Relaxed structures from a DFT study of S on Pt's site in free-standing monolayer 1T-PtS2

They can include metastable forms and reference structures, such as a clean host or a free molecule. Learned potentials proposed many of the starting structures, and made any amorphous part.

A slab (Pt24S51, charge +2), relaxed in r2SCAN+rVV10:
75
Lattice="17.6178 0 0 -8.8089 15.2574 0 0 0 18" pbc="T T F"
S 1.699 0.98 7.739
S 15.92 0.98 7.739
S 0 4.051 7.732
S -5.301 13.232 7.734
S 5.301 13.232 7.734
S 8.809 13.295 7.74
S 5.243 0.996 7.764
S 8.809 0.999 7.764
S 12.375 0.996 7.765
S 3.485 4.042 7.764
S 14.134 4.042 7.765
S 7.032 4.06 7.754
S 10.587 4.06 7.754
S -1.753 7.119 7.764
S 1.753 7.119 7.764
S 5.27 7.13 7.764
S 8.809 7.138 7.754
S 12.348 7.129 7.764
S -3.52 10.181 7.765
S 0 10.172 7.776
S 3.521 10.181 7.765
S 7.051 10.219 7.765
S 10.568 10.219 7.765
S -1.768 13.216 7.765
S 1.768 13.216 7.765
S 0 0 8.999
Pt 3.464 0 9
Pt 7.034 0 9.002
Pt 10.584 0 9.002
Pt 14.154 0 9
Pt -1.732 3 8.999
Pt 1.732 3 8.999
Pt 5.272 3.044 9.002
Pt 8.809 3.049 8.994
Pt 12.346 3.044 9.003
Pt -3.517 6.091 9.002
Pt 0 6.088 9
Pt 3.517 6.091 9.001
Pt 7.045 6.104 8.994
Pt 10.573 6.104 8.994
Pt -5.292 9.166 9.002
Pt -1.764 9.153 9.011
Pt 1.764 9.153 9.011
Pt 5.292 9.166 9.002
Pt 8.809 9.17 9.003
Pt -3.536 12.214 9.001
Pt 0 12.209 9.011
Pt 3.537 12.214 9.001
Pt -7.077 12.258 9
Pt 7.077 12.258 9
S 7.04 2.041 10.24
S 10.578 2.041 10.24
S -1.757 5.037 10.237
S 1.758 5.037 10.237
S 5.288 5.076 10.239
S 8.809 5.086 10.23
S 12.33 5.077 10.24
S -3.539 8.128 10.24
S 0 8.118 10.25
S 3.54 8.128 10.24
S 7.057 8.14 10.24
S 10.562 8.14 10.24
S -5.325 11.216 10.238
S 5.326 11.216 10.238
S -3.567 14.261 10.238
S 0 14.259 10.241
S 3.568 14.261 10.238
S 0.001 1.96 10.259
S 3.507 2.025 10.266
S 14.112 2.025 10.267
S -1.778 11.198 10.251
S 1.778 11.198 10.251
S 8.809 11.208 10.268
S -7.111 14.277 10.26
S 7.112 14.277 10.26

A slab (Pt24S51, charge +2, net moment 2 μB), relaxed in r2SCAN+rVV10:
75
Lattice="17.6178 0 0 -8.8089 15.2574 0 0 0 18" pbc="T T F"
S 1.738 1.003 7.715
S 15.879 1.003 7.717
S 0 4.058 7.743
S 7.04 4.064 7.744
S 10.579 4.064 7.746
S 8.809 7.128 7.744
S -5.294 13.228 7.743
S 5.294 13.229 7.744
S 8.809 13.25 7.716
S 5.253 1.004 7.767
S 8.81 1.006 7.76
S 12.366 1.004 7.769
S 3.497 4.046 7.766
S 14.121 4.046 7.769
S -1.757 7.123 7.765
S 1.757 7.123 7.765
S 5.276 7.126 7.758
S 12.343 7.126 7.759
S -3.519 10.175 7.765
S -0.001 10.172 7.765
S 3.519 10.175 7.764
S 7.053 10.207 7.766
S 10.565 10.206 7.767
S -1.761 13.218 7.766
S 1.762 13.218 7.765
S 0.001 -0.001 9
Pt 3.478 0 9
Pt 7.033 0 9.002
Pt 10.585 0 9.004
Pt 14.141 0 9.003
Pt -1.738 3.011 9.002
Pt 1.739 3.011 8.999
Pt 5.283 3.05 8.994
Pt 12.336 3.049 8.997
Pt 8.809 3.056 8.996
Pt -3.516 6.091 9.002
Pt 0 6.099 9.006
Pt 3.517 6.09 9
Pt 7.051 6.101 8.994
Pt 10.568 6.102 8.995
Pt -5.292 9.167 9.001
Pt -1.759 9.156 9.009
Pt 1.758 9.157 9.008
Pt 5.293 9.167 9.001
Pt 8.809 9.158 8.994
Pt -7.07 12.246 9
Pt -3.527 12.208 9.007
Pt 0 12.203 9.009
Pt 3.527 12.207 9.008
Pt 7.07 12.246 9
S 7.047 2.04 10.239
S 10.571 2.04 10.239
S -1.755 5.051 10.235
S 1.757 5.05 10.234
S 5.29 5.083 10.237
S 8.809 5.087 10.238
S 12.328 5.083 10.239
S -3.534 8.132 10.244
S 3.534 8.131 10.243
S 7.052 8.135 10.237
S 10.566 8.135 10.238
S -5.313 11.211 10.235
S 5.314 11.211 10.235
S -3.557 14.253 10.235
S 0 14.252 10.246
S 3.557 14.252 10.236
S 0.001 2.006 10.284
S 3.514 2.029 10.257
S 14.104 2.029 10.26
S 0 8.128 10.258
S -1.769 11.193 10.259
S 1.769 11.193 10.259
S 8.809 11.2 10.257
S -7.071 14.254 10.283
S 7.073 14.254 10.285

A slab (Pt24S51), relaxed in r2SCAN+rVV10:
75
Lattice="17.6178 0 0 -8.8089 15.2574 0 0 0 18" pbc="T T F"
S 1.791 1.034 7.698
S 15.831 1.033 7.692
S 8.811 13.19 7.696
S 5.268 1.01 7.766
S 8.807 1.011 7.767
S 12.35 1.009 7.758
S 0.002 4.061 7.759
S 3.508 4.058 7.767
S 7.042 4.067 7.765
S 10.573 4.067 7.761
S 14.11 4.058 7.76
S -1.758 7.119 7.771
S 1.759 7.118 7.773
S 5.28 7.123 7.771
S 8.808 7.125 7.766
S 12.337 7.124 7.769
S -3.524 10.176 7.774
S 0 10.172 7.776
S 3.524 10.175 7.772
S 7.05 10.189 7.766
S 10.568 10.19 7.767
S -5.292 13.227 7.765
S -1.766 13.221 7.773
S 1.765 13.22 7.769
S 5.294 13.226 7.758
S 0 0.001 8.997
Pt 3.5 0.001 9.009
Pt 7.038 0 9.012
Pt 10.58 0 9.007
Pt 14.119 0 9.001
Pt -1.75 3.031 9.002
Pt 1.751 3.031 9.007
Pt 5.278 3.047 9.009
Pt 8.809 3.05 9.007
Pt 12.34 3.047 9.002
Pt -3.519 6.095 9.009
Pt 0 6.095 9.013
Pt 3.519 6.096 9.013
Pt 7.046 6.104 9.01
Pt 10.572 6.103 9.008
Pt -5.29 9.162 9.013
Pt -1.763 9.154 9.017
Pt 1.764 9.154 9.017
Pt 5.29 9.162 9.013
Pt 8.809 9.163 9.01
Pt -7.059 12.226 9.009
Pt -3.531 12.21 9.017
Pt 0 12.208 9.016
Pt 3.532 12.21 9.011
Pt 7.06 12.226 9.005
S 10.577 2.036 10.247
S 14.104 2.028 10.247
S 8.81 5.085 10.249
S 12.334 5.079 10.249
S -0.002 2.05 10.303
S 3.513 2.029 10.255
S 7.043 2.036 10.252
S -1.759 5.062 10.252
S 1.757 5.064 10.256
S 5.284 5.081 10.254
S -3.529 8.132 10.255
S 0 8.131 10.26
S 3.529 8.135 10.257
S 7.05 8.14 10.254
S 10.567 8.139 10.253
S -5.302 11.203 10.259
S -1.766 11.192 10.261
S 1.768 11.193 10.259
S 5.303 11.204 10.255
S 8.808 11.201 10.254
S -7.033 14.233 10.308
S -3.544 14.248 10.258
S 0.002 14.248 10.254
S 3.546 14.25 10.25
S 7.032 14.233 10.302

A slab (Pt24S51, charge +1, net moment 1 μB), relaxed in r2SCAN+rVV10:
75
Lattice="17.6178 0 0 -8.8089 15.2574 0 0 0 18" pbc="T T F"
S 1.744 1.007 7.719
S 15.874 1.007 7.719
S 0 4.055 7.745
S -5.297 13.23 7.744
S 5.297 13.23 7.744
S 8.809 13.243 7.719
S 5.255 1.004 7.76
S 8.809 1.006 7.762
S 12.363 1.004 7.761
S 3.497 4.049 7.761
S 14.121 4.049 7.761
S 7.037 4.063 7.756
S 10.581 4.063 7.756
S -1.756 7.117 7.762
S 1.756 7.117 7.762
S 5.275 7.126 7.762
S 8.809 7.131 7.755
S 12.343 7.126 7.762
S -3.523 10.178 7.761
S 0 10.171 7.768
S 3.523 10.178 7.761
S 7.051 10.205 7.76
S 10.568 10.204 7.76
S -1.767 13.219 7.761
S 1.767 13.219 7.761
S 0 0 9
Pt 3.483 0 9
Pt 7.036 0 9.001
Pt 10.582 0 9.002
Pt 14.136 0 9.001
Pt -1.741 3.016 9.001
Pt 1.741 3.016 9.001
Pt 5.275 3.046 9.001
Pt 8.809 3.049 8.997
Pt 12.343 3.046 9.002
Pt -3.518 6.094 9.002
Pt 0 6.091 9.002
Pt 3.518 6.093 9.002
Pt 7.045 6.104 8.997
Pt 10.573 6.104 8.997
Pt -5.291 9.164 9.001
Pt -1.763 9.153 9.006
Pt 1.764 9.153 9.006
Pt 5.291 9.164 9.001
Pt 8.809 9.166 9.001
Pt -7.067 12.241 9
Pt -3.533 12.212 9.001
Pt 0 12.208 9.006
Pt 3.534 12.212 9.001
Pt 7.068 12.242 9
S 7.042 2.038 10.241
S 10.576 2.038 10.242
S -1.758 5.052 10.242
S 1.758 5.052 10.242
S 5.286 5.079 10.241
S 8.809 5.086 10.235
S 12.332 5.079 10.242
S -3.533 8.132 10.241
S 0 8.126 10.248
S 3.534 8.131 10.241
S 7.053 8.14 10.241
S 10.565 8.14 10.241
S -5.312 11.209 10.241
S -1.772 11.195 10.247
S 1.772 11.195 10.247
S 5.313 11.209 10.241
S -3.554 14.254 10.241
S 0 14.252 10.241
S 3.554 14.254 10.242
S 0 2.012 10.281
S 3.512 2.027 10.257
S 14.106 2.027 10.258
S 8.809 11.203 10.257
S -7.065 14.251 10.281
S 7.066 14.251 10.281

A slab (Pt24S51, charge +2), relaxed in HSE06:
75
Lattice="17.6268 0 0 -8.8134 15.2653 0 0 0 18" pbc="T T F"
S 1.673 0.966 7.757
S 5.238 0.991 7.784
S 8.814 0.995 7.782
S 12.389 0.991 7.784
S 15.953 0.966 7.757
S 0 4.049 7.757
S 3.477 4.04 7.784
S 14.15 4.04 7.784
S 7.033 4.06 7.767
S 10.594 4.06 7.767
S -1.751 7.122 7.789
S 1.751 7.122 7.789
S 5.269 7.135 7.782
S 8.814 7.145 7.767
S 12.358 7.135 7.782
S -3.521 10.188 7.789
S 0 10.177 7.803
S 3.521 10.188 7.79
S 7.053 10.234 7.784
S 10.574 10.234 7.784
S -5.306 13.24 7.757
S -1.77 13.22 7.789
S 1.771 13.22 7.789
S 5.307 13.24 7.758
S 8.813 13.333 7.757
S 0.001 -0.001 9
Pt 3.46 0 9
Pt 7.035 0 9
Pt 10.592 0 9.001
Pt 14.168 0 9
Pt -1.73 2.996 9
Pt 1.73 2.996 9
Pt 5.272 3.044 8.996
Pt 8.814 3.05 8.985
Pt 12.355 3.044 8.996
Pt -3.518 6.093 9
Pt 0 6.087 9.005
Pt 3.518 6.093 9
Pt 7.048 6.108 8.985
Pt 10.579 6.108 8.985
Pt -5.296 9.173 9
Pt -1.765 9.157 9.016
Pt 1.766 9.157 9.016
Pt 5.296 9.173 9.001
Pt 8.814 9.178 8.996
Pt -3.541 12.221 9.005
Pt 0 12.215 9.016
Pt 3.542 12.221 9.005
Pt -7.083 12.269 9
Pt 7.084 12.269 9
S 0 1.933 10.243
S 3.507 2.024 10.243
S 7.043 2.045 10.212
S 10.584 2.045 10.212
S 14.12 2.025 10.243
S -1.76 5.031 10.216
S 1.761 5.031 10.216
S 5.292 5.077 10.212
S 8.813 5.088 10.198
S 12.335 5.077 10.212
S -3.545 8.13 10.219
S 0 8.12 10.234
S 3.545 8.13 10.219
S 7.063 8.143 10.212
S 10.564 8.143 10.212
S -5.337 11.225 10.216
S -1.781 11.205 10.234
S 1.781 11.205 10.234
S 5.337 11.225 10.217
S 8.814 11.216 10.243
S -7.14 14.299 10.243
S -3.576 14.274 10.216
S 0 14.27 10.219
S 3.576 14.274 10.217
S 7.14 14.299 10.243

A slab (Pt24S51, charge +1, net moment 1 μB), relaxed in HSE06:
75
Lattice="17.6268 0 0 -8.8134 15.2653 0 0 0 18" pbc="T T F"
S 1.724 0.995 7.739
S 15.899 0.997 7.737
S 8.814 13.277 7.741
S 5.253 1 7.779
S 8.814 1.003 7.779
S 12.374 1.001 7.779
S 3.494 4.049 7.777
S 14.133 4.049 7.778
S 0 4.055 7.764
S 7.04 4.064 7.77
S 10.588 4.064 7.77
S -1.755 7.121 7.782
S 1.755 7.121 7.782
S 5.276 7.131 7.778
S 8.814 7.137 7.77
S 12.351 7.131 7.779
S -3.524 10.185 7.782
S 0 10.177 7.79
S 3.524 10.185 7.782
S 7.054 10.216 7.778
S 10.573 10.216 7.778
S -5.301 13.238 7.764
S -1.769 13.225 7.783
S 1.769 13.225 7.783
S 5.302 13.238 7.765
Pt 3.48 0 8.999
Pt 7.038 0 8.998
Pt 10.589 0 8.999
Pt 14.147 0 8.999
Pt -1.74 3.014 8.999
Pt 1.74 3.014 8.998
Pt 5.276 3.046 8.995
Pt 12.351 3.046 8.996
Pt 8.814 3.05 8.99
Pt -3.519 6.095 8.998
Pt 0 6.092 9.001
Pt 3.52 6.095 8.997
Pt 7.049 6.107 8.989
Pt 10.578 6.107 8.99
Pt -5.294 9.17 8.998
Pt -1.765 9.158 9.007
Pt 1.765 9.158 9.007
Pt 5.294 9.17 8.998
Pt 8.814 9.173 8.995
Pt -3.537 12.219 9.001
Pt 0 12.215 9.007
Pt 3.537 12.219 9.002
Pt -7.073 12.251 8.999
Pt 7.073 12.251 8.999
S -8.812 15.263 9
S 3.512 2.028 10.232
S 7.045 2.04 10.214
S 10.582 2.04 10.215
S 14.116 2.027 10.233
S 1.76 5.05 10.217
S -1.76 5.05 10.218
S 5.29 5.081 10.214
S 8.814 5.088 10.207
S 12.338 5.081 10.215
S -3.538 8.134 10.218
S 0 8.128 10.227
S 3.538 8.134 10.217
S 7.058 8.144 10.214
S 10.569 8.144 10.214
S -5.32 11.216 10.218
S -1.774 11.201 10.227
S 1.774 11.201 10.227
S 5.321 11.216 10.218
S 8.814 11.21 10.233
S -3.561 14.264 10.218
S 0 14.262 10.218
S 3.56 14.264 10.219
S 0.001 2.001 10.263
S -7.086 14.268 10.26
S 7.084 14.265 10.262

A slab (Pt24S51), relaxed in HSE06:
75
Lattice="17.6268 0 0 -8.8134 15.2653 0 0 0 18" pbc="T T F"
S 1.775 1.023 7.721
S 15.849 1.026 7.717
S 8.814 13.219 7.721
S 5.268 1.009 7.782
S 8.813 1.011 7.785
S 12.359 1.01 7.78
S 0 4.06 7.778
S 3.509 4.057 7.78
S 7.046 4.068 7.78
S 10.581 4.068 7.78
S 14.118 4.057 7.78
S -1.759 7.121 7.785
S 1.76 7.121 7.785
S 5.283 7.127 7.784
S 8.814 7.129 7.78
S 12.344 7.127 7.785
S -3.526 10.182 7.786
S 0 10.177 7.789
S 3.527 10.181 7.785
S 7.055 10.198 7.78
S 10.573 10.199 7.781
S -5.297 13.235 7.779
S -1.767 13.228 7.786
S 1.767 13.228 7.786
S 5.298 13.235 7.777
Pt 3.499 0 9.003
Pt 7.042 0 9.006
Pt 10.586 0 9.006
Pt 14.128 0 9.002
Pt -1.75 3.03 9.002
Pt 1.75 3.03 9.003
Pt 5.28 3.048 9.003
Pt 12.348 3.048 9.002
Pt 8.814 3.051 9.003
Pt -3.52 6.098 9.005
Pt 0 6.096 9.007
Pt 3.521 6.098 9.005
Pt 7.049 6.107 9.003
Pt 10.578 6.107 9.003
Pt -5.293 9.167 9.006
Pt -1.764 9.158 9.009
Pt 1.765 9.158 9.008
Pt 5.293 9.167 9.005
Pt 8.814 9.169 9.003
Pt -7.064 12.235 9.003
Pt -3.534 12.217 9.008
Pt 0 12.214 9.009
Pt 3.534 12.217 9.007
Pt 7.064 12.235 9.002
S -8.812 15.264 9
S 3.515 2.029 10.229
S 7.046 2.037 10.226
S 10.581 2.036 10.225
S 14.112 2.029 10.228
S -1.759 5.066 10.228
S 1.759 5.065 10.228
S 5.287 5.083 10.225
S 8.814 5.088 10.223
S 12.34 5.083 10.225
S -3.531 8.138 10.227
S 0 8.135 10.231
S 3.531 8.138 10.227
S 7.055 8.145 10.225
S 10.573 8.145 10.226
S -5.306 11.21 10.229
S -1.768 11.197 10.232
S 1.768 11.198 10.231
S 5.307 11.21 10.228
S 8.814 11.207 10.229
S -3.547 14.255 10.23
S 0 14.254 10.228
S 3.548 14.255 10.229
S 0 2.046 10.283
S -7.047 14.245 10.28
S 7.043 14.243 10.282

A slab (Pt24S51, charge -1, net moment 1 μB), relaxed in r2SCAN+rVV10:
75
Lattice="17.6178 0 0 -8.8089 15.2574 0 0 0 18" pbc="T T F"
S 1.815 1.044 7.711
S 5.279 1.018 7.742
S 8.811 1.012 7.747
S 12.343 1.018 7.741
S 15.808 1.044 7.71
S 3.522 4.059 7.742
S 7.051 4.068 7.745
S 10.572 4.068 7.745
S 14.1 4.059 7.742
S 5.283 7.121 7.747
S 8.811 7.118 7.745
S 12.339 7.121 7.747
S 7.055 10.178 7.742
S 10.567 10.178 7.742
S 8.811 13.167 7.712
S 0.002 4.065 7.76
S -1.758 7.116 7.763
S 1.763 7.117 7.763
S -3.522 10.173 7.763
S 0.002 10.17 7.765
S 3.527 10.173 7.763
S -5.283 13.223 7.76
S -1.762 13.222 7.763
S 1.766 13.222 7.763
S 5.288 13.223 7.76
S 0.002 -0.001 9.001
Pt 3.527 -0.001 9
Pt 7.037 -0.001 8.999
Pt 10.585 -0.001 8.999
Pt 14.095 -0.001 9
Pt -1.76 3.049 8.999
Pt 1.764 3.049 9
Pt 5.285 3.049 8.991
Pt 8.811 3.047 8.991
Pt 12.338 3.049 8.991
Pt -3.515 6.091 8.999
Pt 0.002 6.098 9.007
Pt 3.52 6.091 8.999
Pt 7.047 6.104 8.991
Pt 10.576 6.104 8.99
Pt -5.289 9.164 8.999
Pt -1.762 9.151 9.007
Pt 1.767 9.151 9.007
Pt 5.294 9.164 8.999
Pt 8.811 9.157 8.991
Pt -7.045 12.206 9
Pt -3.524 12.206 9.008
Pt 0.002 12.208 9.007
Pt 3.529 12.206 9.008
Pt 7.049 12.206 9
S 3.526 2.033 10.24
S 7.047 2.033 10.235
S 10.575 2.033 10.235
S 14.096 2.033 10.24
S 5.287 5.083 10.235
S 8.811 5.085 10.232
S 12.335 5.083 10.235
S 7.051 8.138 10.235
S 10.571 8.138 10.235
S 8.811 11.189 10.239
S 0.002 2.087 10.288
S -1.754 5.077 10.256
S 1.759 5.077 10.256
S -3.525 8.134 10.251
S 0.002 8.137 10.253
S 3.53 8.134 10.251
S -5.286 11.196 10.257
S -1.758 11.186 10.253
S 1.763 11.187 10.253
S 5.291 11.196 10.257
S -6.994 14.21 10.29
S -3.529 14.237 10.257
S 0.002 14.243 10.251
S 3.534 14.237 10.257
S 6.999 14.211 10.289

A slab (Pt24S51, charge -1, net moment 1 μB), relaxed in HSE06:
75
Lattice="17.6268 0 0 -8.8134 15.2653 0 0 0 18" pbc="T T F"
S 1.813 1.045 7.744
S 15.805 1.051 7.739
S 8.815 13.177 7.746
S 5.286 1.022 7.762
S 8.814 1.017 7.768
S 12.341 1.022 7.762
S 0 4.073 7.781
S 3.527 4.065 7.762
S 7.054 4.072 7.766
S 10.573 4.073 7.766
S 14.099 4.066 7.762
S -1.762 7.122 7.78
S 1.762 7.122 7.779
S 5.287 7.124 7.767
S 8.814 7.121 7.766
S 12.34 7.124 7.768
S -3.526 10.178 7.78
S 0 10.177 7.781
S 3.526 10.178 7.779
S 7.056 10.178 7.761
S 10.572 10.177 7.762
S -5.284 13.228 7.781
S -1.763 13.23 7.781
S 1.764 13.23 7.781
S 5.285 13.229 7.781
Pt 3.533 -0.001 8.999
Pt 7.042 0 8.998
Pt 10.585 0 8.999
Pt 14.094 0 8.999
Pt -1.767 3.059 8.999
Pt 1.765 3.057 8.999
Pt 5.287 3.052 8.991
Pt 8.813 3.051 8.993
Pt 12.339 3.053 8.991
Pt -3.521 6.098 8.998
Pt 0 6.105 9.005
Pt 3.521 6.098 8.997
Pt 7.049 6.107 8.992
Pt 10.578 6.107 8.992
Pt -5.292 9.167 8.998
Pt -1.764 9.158 9.004
Pt 1.765 9.158 9.004
Pt 5.293 9.167 8.997
Pt 8.814 9.161 8.991
Pt -7.046 12.207 8.999
Pt -3.525 12.212 9.006
Pt 0.001 12.214 9.005
Pt 3.526 12.212 9.006
Pt 7.047 12.208 8.999
S -8.812 15.263 8.998
S 3.528 2.036 10.217
S 7.049 2.035 10.217
S 10.577 2.035 10.217
S 14.098 2.037 10.217
S -1.758 5.089 10.235
S 1.759 5.088 10.234
S 5.287 5.087 10.216
S 8.813 5.089 10.216
S 12.34 5.088 10.217
S -3.526 8.141 10.229
S 0.001 8.145 10.23
S 3.527 8.14 10.228
S 7.051 8.143 10.216
S 10.576 8.143 10.216
S -5.285 11.198 10.235
S -1.758 11.192 10.231
S 1.76 11.192 10.23
S 5.286 11.198 10.234
S 8.814 11.192 10.216
S -3.526 14.243 10.235
S 0 14.248 10.229
S 3.527 14.243 10.235
S 0 2.103 10.261
S -6.994 14.215 10.257
S 6.993 14.215 10.26

A slab (Pt24S51, charge -2), relaxed in r2SCAN+rVV10:
75
Lattice="17.6178 0 0 -8.8089 15.2574 0 0 0 18" pbc="T T F"
S 15.38 1.293 7.409
S 12.259 1.054 7.689
S -0.002 4.038 7.733
S 10.504 4.107 7.748
S 14.024 4.114 7.688
S 5.311 13.241 7.732
S 1.868 0.951 7.786
S 5.285 1.024 7.793
S 8.804 1.041 7.759
S 3.497 4.03 7.815
S 7.012 4.082 7.808
S -1.768 7.11 7.758
S 1.774 7.101 7.761
S 5.277 7.125 7.806
S 8.779 7.144 7.807
S 12.309 7.111 7.758
S -3.513 10.166 7.8
S 0.016 10.163 7.76
S 3.546 10.17 7.759
S 7.068 10.214 7.814
S 10.565 10.169 7.792
S -1.752 13.218 7.801
S 1.767 13.234 7.757
S 8.92 13.164 7.784
S -5.232 13.192 7.85
Pt 14.035 0.054 8.906
Pt 12.286 3.078 8.949
Pt 15.78 3.076 8.906
Pt 10.568 0.008 9.002
S 17.599 0.009 9.027
Pt 1.723 2.978 9.018
Pt 8.783 3.06 9.025
Pt -0.002 6.076 8.987
Pt 3.508 6.081 9.035
Pt 10.55 6.121 9.025
Pt 14.086 6.101 9.002
Pt -1.743 9.137 9.017
Pt 1.778 9.145 9.001
Pt -5.276 9.153 9.036
Pt 5.297 9.179 9.034
Pt 0.024 12.199 9.017
Pt 3.547 12.221 8.986
Pt 7.091 12.277 9.016
Pt -1.756 15.25 9.037
Pt 5.263 3.039 9.06
Pt 7.029 6.114 9.058
Pt 8.809 9.181 9.058
Pt -6.974 12.176 9.101
Pt -3.481 12.181 9.077
Pt -5.223 15.209 9.102
S -0.132 1.988 10.178
S 10.564 2.042 10.235
S 14.04 2.065 10.161
S -1.756 5.071 10.24
S 12.322 5.087 10.234
S 0.021 8.113 10.244
S 1.794 11.183 10.243
S 3.539 14.242 10.239
S 7.021 14.378 10.178
S 3.498 2.005 10.298
S 7.042 2.022 10.285
S 1.726 5.045 10.253
S 5.263 5.084 10.303
S 8.795 5.094 10.287
S -3.5 8.138 10.28
S 3.525 8.137 10.264
S 10.579 8.148 10.283
S 7.037 8.159 10.302
S -5.224 11.155 10.335
S -1.703 11.155 10.289
S 5.303 11.24 10.251
S 8.822 11.226 10.298
S -3.464 14.203 10.336
S 0.011 14.219 10.281
S -6.576 13.968 10.591

A slab (Pt24S51, charge -2, net moment 2 μB), relaxed in r2SCAN+rVV10:
75
Lattice="17.6178 0 0 -8.8089 15.2574 0 0 0 18" pbc="T T F"
S 15.657 1.132 7.545
S 12.308 1.036 7.64
S 14.066 4.08 7.641
S 5.262 1.015 7.69
S 8.805 1.026 7.659
S 3.506 4.02 7.688
S -0.014 4.051 7.665
S 7.025 4.07 7.682
S 10.545 4.083 7.658
S -1.763 7.116 7.668
S 1.769 7.108 7.66
S 5.285 7.12 7.676
S 8.797 7.138 7.682
S 12.323 7.119 7.659
S -3.523 10.173 7.681
S 0.005 10.169 7.681
S 3.538 10.172 7.66
S 7.08 10.211 7.687
S 10.561 10.192 7.689
S -5.273 13.216 7.74
S -1.762 13.221 7.682
S 1.764 13.226 7.668
S 5.295 13.244 7.666
S 1.734 0.888 7.764
S 8.906 13.31 7.764
Pt 10.57 0.002 8.908
Pt 14.072 0.02 8.899
Pt 1.733 3.017 8.948
Pt 5.271 3.042 8.943
Pt 8.798 3.053 8.916
Pt 12.313 3.063 8.895
Pt 15.827 3.061 8.899
Pt 0.008 6.083 8.907
Pt 3.519 6.082 8.914
Pt 7.042 6.106 8.928
Pt 10.563 6.112 8.916
Pt 14.092 6.102 8.909
Pt -1.756 9.15 8.924
Pt 1.776 9.146 8.907
Pt -5.278 9.155 8.924
Pt 5.301 9.169 8.913
Pt 8.81 9.172 8.942
Pt 0.008 12.204 8.924
Pt 3.545 12.209 8.906
Pt 7.063 12.248 8.948
Pt -1.759 15.251 8.924
Pt -7 12.198 9.006
Pt -3.485 12.183 8.962
S -8.761 15.232 8.96
Pt -5.256 15.221 9.007
S 14.067 2.05 10.143
S 3.525 2.018 10.21
S 7.05 2.028 10.171
S 10.566 2.034 10.153
S -0.053 2.166 10.244
S -1.76 5.089 10.157
S 1.76 5.088 10.166
S 5.284 5.085 10.177
S 8.805 5.088 10.168
S 12.33 5.09 10.153
S -3.517 8.132 10.169
S 0.03 8.114 10.158
S 3.527 8.135 10.156
S 7.047 8.139 10.177
S 10.578 8.138 10.171
S -5.244 11.155 10.21
S -1.711 11.161 10.2
S 1.796 11.175 10.158
S 5.284 11.19 10.165
S 8.822 11.196 10.209
S -3.474 14.221 10.21
S 0.008 14.237 10.169
S 3.522 14.237 10.157
S 6.905 14.221 10.245
S -6.705 14.043 10.455

A slab (Pt24S51), relaxed in HSE06:
75
Lattice="17.6268 0 0 -8.8134 15.2653 0 0 0 18" pbc="T T F"
S 5.254 1.015 7.694
S 8.815 1.015 7.683
S 12.375 1.015 7.695
S 3.506 4.042 7.695
S 14.122 4.041 7.695
S 0 4.054 7.722
S 7.043 4.065 7.688
S 10.586 4.065 7.688
S -1.756 7.118 7.693
S 1.757 7.118 7.693
S 5.287 7.125 7.683
S 8.814 7.134 7.688
S 12.341 7.124 7.683
S -3.526 10.185 7.693
S 0.001 10.177 7.693
S 3.527 10.185 7.693
S 7.066 10.209 7.695
S 10.562 10.208 7.694
S -5.302 13.238 7.722
S -1.77 13.227 7.693
S 1.771 13.227 7.693
S 5.303 13.238 7.722
S 1.669 0.963 7.76
S 15.963 0.961 7.764
S 8.814 13.339 7.76
Pt 7.042 0.002 8.908
Pt 10.586 0.002 8.908
Pt 5.278 3.047 8.922
Pt 12.35 3.047 8.922
Pt 8.814 3.051 8.908
Pt 0.001 6.1 8.926
Pt 3.523 6.097 8.908
Pt 7.05 6.106 8.908
Pt 10.578 6.106 8.908
Pt 14.105 6.097 8.908
Pt -1.764 9.158 8.913
Pt 1.765 9.158 8.913
Pt 5.295 9.166 8.908
Pt 8.814 9.171 8.922
Pt 12.333 9.166 8.908
Pt -3.53 12.215 8.926
Pt 0.001 12.214 8.913
Pt 3.531 12.215 8.926
S 0 0 9.035
Pt -1.741 3.036 8.961
Pt 1.743 3.037 8.961
Pt -7.054 12.237 8.961
Pt 7.055 12.238 8.961
Pt -5.311 15.255 8.961
Pt 5.313 15.255 8.961
S 7.051 2.034 10.133
S 10.578 2.034 10.133
S -1.77 5.078 10.143
S 1.771 5.079 10.143
S 5.288 5.088 10.133
S 8.814 5.088 10.129
S 12.34 5.088 10.133
S -3.533 8.136 10.127
S 0.001 8.141 10.14
S 3.534 8.136 10.127
S 7.051 8.142 10.133
S 10.577 8.142 10.133
S -5.299 11.192 10.143
S -1.762 11.194 10.139
S 1.763 11.194 10.14
S 5.301 11.192 10.143
S -3.528 14.259 10.143
S 0.001 14.257 10.127
S 3.531 14.259 10.143
S 3.523 2.034 10.173
S 14.105 2.033 10.174
S 8.814 11.197 10.173
S 0 2.186 10.313
S -6.913 14.168 10.317
S 6.921 14.172 10.313
